Relaxed structures: Y3VO7

One point defect at a time was put into Y3VO7: O vacancy (site 1 of 5); Y vacancy (6-fold site). The perfect cell has 44 atoms. Its lattice was held, and the atoms relaxed.

Y3VO7 (C2221), relaxed in HSE06:
{"group": "C222_1", "cell": {"a": 7.477, "b": 10.268, "c": 7.225}, "sites": [["O", "4b", 0, 0.1291, 0.25], ["O", "4b", 0, 0.1408, 0.75], ["O", "4b", 0, 0.4427, 0.75], ["O", "8c", 0.1612, 0.3769, 0.0473], ["O", "8c", 0.1976, 0.3764, 0.48], ["V", "4a", 0.0097, 0.5, 0], ["Y", "4a", 0.0532, 0, 0], ["Y", "8c", 0.2308, 0.2718, 0.7621]]}

Y3VO7 (C2221), relaxed in PBEsol:
{"group": "C222_1", "cell": {"a": 7.437, "b": 10.236, "c": 7.207}, "sites": [["O", "4b", 0, 0.1292, 0.75], ["O", "4b", 0, 0.1401, 0.25], ["O", "4b", 0, 0.4411, 0.25], ["O", "8c", 0.1643, 0.3756, 0.55], ["O", "8c", 0.1981, 0.3765, 0.9796], ["V", "4a", 0.0087, 0.5, 0.5], ["Y", "4a", 0.0504, 0, 0.5], ["Y", "8c", 0.2301, 0.273, 0.2636]]}

Y3VO7 (C2221), relaxed in r2SCAN:
{"group": "C222_1", "cell": {"a": 7.474, "b": 10.297, "c": 7.248}, "sites": [["O", "4b", 0, 0.1292, 0.75], ["O", "4b", 0, 0.1404, 0.25], ["O", "4b", 0, 0.4422, 0.25], ["O", "8c", 0.1641, 0.3762, 0.5478], ["O", "8c", 0.1974, 0.3767, 0.9793], ["V", "4a", 0.0089, 0.5, 0.5], ["Y", "4a", 0.0501, 0, 0.5], ["Y", "8c", 0.2308, 0.2721, 0.2623]]}

Y3VO7 (C2221), relaxed in r2SCAN+rVV10:
{"group": "C222_1", "cell": {"a": 7.437, "b": 10.269, "c": 7.235}, "sites": [["O", "4b", 0, 0.1295, 0.75], ["O", "4b", 0, 0.1398, 0.25], ["O", "4b", 0, 0.442, 0.25], ["O", "8c", 0.1657, 0.3763, 0.5478], ["O", "8c", 0.1971, 0.3768, 0.9788], ["V", "4a", 0.0085, 0.5, 0.5], ["Y", "4a", 0.0479, 0, 0.5], ["Y", "8c", 0.2307, 0.2723, 0.2623]]}

A neutral O vacancy (site 1 of 5) in Y3VO7 (C2221), 44-atom cell, spin-polarized, relaxed in HSE06:
43
Lattice="-7.4772 0 0 -3.7386 -5.1342 7.2251 3.7386 5.1342 7.2251" pbc="T T T"
Y -0.324 -0.058 0.202
O -3.736 -0.572 1.866
O -2.445 1.217 3.287
O -5.159 1.283 3.429
V -3.664 0.04 3.582
Y -7.06 0.068 3.641
O -5.289 -1.242 3.797
O -2.677 -1.343 4.045
Y -5.848 -2.747 5.334
Y -2.03 2.414 5.335
O -7.477 -1.415 5.419
O -3.739 0.75 5.419
O 0 1.391 5.419
Y -9.106 -2.747 5.504
Y -5.447 2.414 5.503
O -4.8 -1.343 6.792
O -2.189 -1.242 7.041
O -1.207 3.762 6.966
O 1.541 3.827 7.132
Y -0.418 0.068 7.196
V -0.089 5.054 7.175
O -5.876 -3.861 7.322
V -3.813 0.04 7.256
O -9.074 -3.954 7.376
O -2.318 1.283 7.409
O -5.032 1.217 7.55
Y -5.41 -2.337 8.899
O -7.445 -1.363 8.937
O 0.012 1.426 8.948
Y -1.991 -2.42 8.982
O -3.741 -0.572 8.971
O -3.751 -3.708 9.114
Y -1.748 2.714 9.081
O -3.771 3.771 9.125
Y 1.671 2.797 9.163
Y -7.153 -0.058 10.636
O -2.142 1.18 10.687
O -5.34 1.273 10.74
O -5.279 -1.307 10.93
V -3.649 -0.08 10.888
O -2.531 -1.372 11.096
O -7.477 -1.113 12.644
O -3.739 0.672 12.644

A neutral O vacancy (site 1 of 5) in Y3VO7 (C2221), 44-atom cell, spin-polarized, relaxed in PBEsol:
43
Lattice="-7.437 0 0 -3.7185 -5.1179 7.2074 3.7185 5.1179 7.2074" pbc="T T T"
Y -0.363 -0.063 0.18
O -3.753 -0.535 1.812
O -2.364 1.184 3.282
O -5.161 1.314 3.443
V -3.664 0.033 3.605
Y -7.052 0.091 3.611
O -5.285 -1.224 3.764
O -2.692 -1.452 4.016
Y -5.815 -2.729 5.311
Y -2.018 2.377 5.299
O -7.437 -1.398 5.406
O -3.719 0.712 5.406
O 0 1.388 5.406
Y -9.059 -2.729 5.5
Y -5.419 2.377 5.512
O -4.745 -1.452 6.795
O -1.192 3.757 6.889
O -2.152 -1.224 7.047
O 1.527 3.807 7.12
V -3.773 0.033 7.206
Y -0.385 0.091 7.2
V -0.091 5.063 7.196
O -5.892 -3.875 7.317
O -8.914 -3.902 7.416
O -2.276 1.314 7.368
O -5.073 1.184 7.529
Y -5.38 -2.34 8.869
O -7.394 -1.348 8.935
O -3.705 -3.694 9.041
Y -1.981 -2.364 9.008
O -3.685 -0.535 9
O -0.013 1.424 8.977
Y -1.738 2.754 9.01
Y 1.661 2.778 9.149
O -3.761 3.77 9.083
Y -7.074 -0.063 10.631
O -2.242 1.216 10.602
O -5.264 1.243 10.702
V -3.628 -0.055 10.822
O -5.246 -1.311 10.898
O -2.526 -1.361 11.13
O -7.437 -1.11 12.613
O -3.719 0.65 12.613

A neutral O vacancy (site 1 of 5) in Y3VO7 (C2221), 44-atom cell, spin-polarized, relaxed in r2SCAN:
43
Lattice="-7.4741 0 0 -3.737 -5.1487 7.2477 3.737 5.1487 7.2477" pbc="T T T"
Y -0.307 -0.045 0.198
O -3.748 -0.56 1.86
O -2.408 1.208 3.305
O -5.159 1.295 3.437
V -3.672 0.036 3.596
Y -7.078 0.077 3.651
O -5.295 -1.235 3.81
O -2.683 -1.391 4.047
Y -2.03 2.419 5.347
Y -5.838 -2.756 5.355
O -7.474 -1.419 5.436
O -3.737 0.739 5.436
O 0 1.399 5.436
Y -9.111 -2.756 5.517
Y -5.444 2.419 5.524
O -4.791 -1.391 6.825
O -1.208 3.766 6.981
O -2.179 -1.235 7.061
Y -0.396 0.077 7.221
O 1.542 3.841 7.152
V -0.083 5.077 7.203
V -3.802 0.036 7.275
O -9.101 -3.973 7.396
O -5.909 -3.883 7.365
O -2.315 1.295 7.435
O -5.066 1.208 7.566
Y -5.416 -2.343 8.936
Y -1.995 -2.415 9.014
O -7.448 -1.36 8.975
O -3.727 -0.56 9.012
O 0.014 1.437 8.977
O -3.751 -3.712 9.142
Y -1.742 2.734 9.105
O -3.763 3.789 9.145
Y 1.679 2.805 9.184
Y -7.167 -0.045 10.674
O -2.11 1.175 10.723
O -5.302 1.265 10.754
V -3.654 -0.072 10.916
O -5.279 -1.308 10.967
O -2.529 -1.383 11.138
O -7.474 -1.113 12.683
O -3.737 0.673 12.683

A neutral O vacancy (site 1 of 5) in Y3VO7 (C2221), 44-atom cell, spin-polarized, relaxed in r2SCAN+rVV10:
43
Lattice="-7.4371 0 0 -3.7185 -5.1347 7.2345 3.7185 5.1347 7.2345" pbc="T T T"
Y -0.278 -0.034 0.196
O -3.73 -0.564 1.856
O -2.382 1.198 3.304
O -5.13 1.29 3.424
V -3.659 0.037 3.591
Y -7.06 0.078 3.646
O -5.271 -1.227 3.808
O -2.672 -1.397 4.039
Y -5.801 -2.752 5.348
Y -2.02 2.416 5.341
O -7.437 -1.415 5.426
O -3.719 0.736 5.426
O 0 1.4 5.426
Y -9.073 -2.752 5.504
Y -5.417 2.416 5.51
O -4.765 -1.397 6.813
O -2.166 -1.227 7.044
O -1.214 3.753 6.975
O 1.531 3.835 7.133
Y -0.377 0.078 7.205
V -0.075 5.063 7.191
V -3.778 0.037 7.261
O -9.088 -3.972 7.377
O -5.893 -3.875 7.361
O -2.307 1.29 7.427
O -5.055 1.198 7.548
Y -5.393 -2.333 8.924
Y -1.991 -2.401 8.996
O -7.415 -1.355 8.961
O -3.707 -0.564 8.996
O 0.018 1.433 8.955
O -3.736 -3.702 9.131
Y -1.727 2.733 9.09
O -3.74 3.78 9.125
Y 1.675 2.802 9.162
Y -7.159 -0.034 10.655
O -2.068 1.162 10.71
O -5.262 1.26 10.725
V -3.643 -0.071 10.896
O -5.249 -1.299 10.953
O -2.504 -1.381 11.111
O -7.437 -1.104 12.66
O -3.719 0.67 12.66

A neutral Y vacancy (6-fold site) in Y3VO7 (C2221), 44-atom cell, spin-polarized, relaxed in HSE06:
{"group": "C2", "cell": {"a": 17.727, "b": 7.477, "c": 10.268, "beta": 125.4}, "sites": [["O", "4c", 0.0078, 0.5514, 0.8846], ["O", "4c", 0.0171, 0.0661, 0.4089], ["O", "4c", 0.0212, 0.9074, 0.8929], ["O", "4c", 0.0248, 0.4177, 0.3986], ["O", "4c", 0.1189, 0.2355, 0.9717], ["O", "4c", 0.1231, 0.249, 0.2525], ["O", "4c", 0.125, 0.7518, 0.1754], ["O", "4c", 0.1258, 0.2657, 0.688], ["O", "4c", 0.1459, 0.7379, 0.7933], ["O", "4c", 0.1618, 0.7599, 0.5035], ["O", "4c", 0.2252, 0.1026, 0.5886], ["O", "4c", 0.2295, 0.9278, 0.0953], ["O", "4c", 0.2341, 0.5574, 0.135], ["O", "4c", 0.2379, 0.4374, 0.6268], ["V", "2a", 0, 0.7614, 0], ["V", "2b", 0, 0.2768, 0.5], ["V", "4c", 0.2465, 0.7673, 0.2288], ["Y", "2a", 0, 0.2978, 0], ["Y", "4c", 0.1166, 0.4834, 0.8516], ["Y", "4c", 0.1192, 0.977, 0.3464], ["Y", "4c", 0.1225, 0.0109, 0.8268], ["Y", "4c", 0.1318, 0.519, 0.3632], ["Y", "4c", 0.2449, 0.2067, 0.2367]]}

A neutral Y vacancy (6-fold site) in Y3VO7 (C2221), 44-atom cell, spin-polarized, relaxed in PBEsol:
{"group": "C2", "cell": {"a": 17.679, "b": 7.437, "c": 10.236, "beta": 125.38}, "sites": [["O", "4c", 0.0104, 0.5533, 0.8868], ["O", "4c", 0.0176, 0.0691, 0.3986], ["O", "4c", 0.0209, 0.9136, 0.8925], ["O", "4c", 0.027, 0.4157, 0.4004], ["O", "4c", 0.1184, 0.2385, 0.9726], ["O", "4c", 0.1238, 0.2542, 0.2517], ["O", "4c", 0.1251, 0.7512, 0.1794], ["O", "4c", 0.1254, 0.2553, 0.6876], ["O", "4c", 0.144, 0.7395, 0.7893], ["O", "4c", 0.1555, 0.7593, 0.5073], ["O", "4c", 0.2244, 0.1069, 0.5944], ["O", "4c", 0.2288, 0.5599, 0.1143], ["O", "4c", 0.2325, 0.9316, 0.1053], ["O", "4c", 0.2386, 0.4499, 0.6172], ["V", "2a", 0, 0.7618, 0], ["V", "2b", 0, 0.2647, 0.5], ["V", "4c", 0.2476, 0.7441, 0.2352], ["Y", "2a", 0, 0.3005, 0], ["Y", "4c", 0.1158, 0.4782, 0.8421], ["Y", "4c", 0.1212, 0.9859, 0.3507], ["Y", "4c", 0.1229, 0.0089, 0.8351], ["Y", "4c", 0.133, 0.5225, 0.3596], ["Y", "4c", 0.2432, 0.1987, 0.2317]]}

A neutral Y vacancy (6-fold site) in Y3VO7 (C2221), 44-atom cell, spin-polarized, relaxed in r2SCAN:
{"group": "C2", "cell": {"a": 17.781, "b": 7.474, "c": 10.297, "beta": 125.39}, "sites": [["O", "4c", 0.0084, 0.5516, 0.8853], ["O", "4c", 0.0181, 0.068, 0.4056], ["O", "4c", 0.0214, 0.9101, 0.8926], ["O", "4c", 0.0255, 0.4184, 0.3985], ["O", "4c", 0.1186, 0.2349, 0.9718], ["O", "4c", 0.1236, 0.2511, 0.2523], ["O", "4c", 0.1251, 0.7517, 0.1766], ["O", "4c", 0.1255, 0.2634, 0.6877], ["O", "4c", 0.1444, 0.7373, 0.7909], ["O", "4c", 0.1618, 0.7618, 0.5053], ["O", "4c", 0.225, 0.1018, 0.5887], ["O", "4c", 0.2301, 0.9282, 0.096], ["O", "4c", 0.2334, 0.5534, 0.1332], ["O", "4c", 0.2371, 0.4383, 0.6249], ["V", "2a", 0, 0.7607, 0], ["V", "2b", 0, 0.2745, 0.5], ["V", "4c", 0.2468, 0.7638, 0.2308], ["Y", "2a", 0, 0.2964, 0], ["Y", "4c", 0.1165, 0.4818, 0.8501], ["Y", "4c", 0.1195, 0.9805, 0.3467], ["Y", "4c", 0.1221, 0.0099, 0.8276], ["Y", "4c", 0.1325, 0.5202, 0.3625], ["Y", "4c", 0.2445, 0.2078, 0.2341]]}

A neutral Y vacancy (6-fold site) in Y3VO7 (C2221), 44-atom cell, spin-polarized, relaxed in r2SCAN+rVV10:
{"group": "C2", "cell": {"a": 17.743, "b": 7.437, "c": 10.269, "beta": 125.37}, "sites": [["O", "4c", 0.0085, 0.5518, 0.8857], ["O", "4c", 0.0185, 0.0673, 0.4065], ["O", "4c", 0.0216, 0.9111, 0.8929], ["O", "4c", 0.0257, 0.4191, 0.3984], ["O", "4c", 0.1183, 0.2343, 0.9717], ["O", "4c", 0.1237, 0.2516, 0.2525], ["O", "4c", 0.1252, 0.7516, 0.1772], ["O", "4c", 0.1255, 0.2634, 0.688], ["O", "4c", 0.1435, 0.7369, 0.7892], ["O", "4c", 0.1621, 0.7628, 0.5062], ["O", "4c", 0.2245, 0.1019, 0.5882], ["O", "4c", 0.23, 0.9279, 0.0952], ["O", "4c", 0.2332, 0.5512, 0.1334], ["O", "4c", 0.2369, 0.4384, 0.6248], ["V", "2a", 0, 0.7602, 0], ["V", "2b", 0, 0.2747, 0.5], ["V", "4c", 0.2469, 0.7634, 0.231], ["Y", "2a", 0, 0.2947, 0], ["Y", "4c", 0.1165, 0.4815, 0.8501], ["Y", "4c", 0.1193, 0.981, 0.346], ["Y", "4c", 0.1218, 0.0098, 0.8269], ["Y", "4c", 0.1326, 0.5208, 0.3623], ["Y", "4c", 0.2443, 0.209, 0.2333]]}
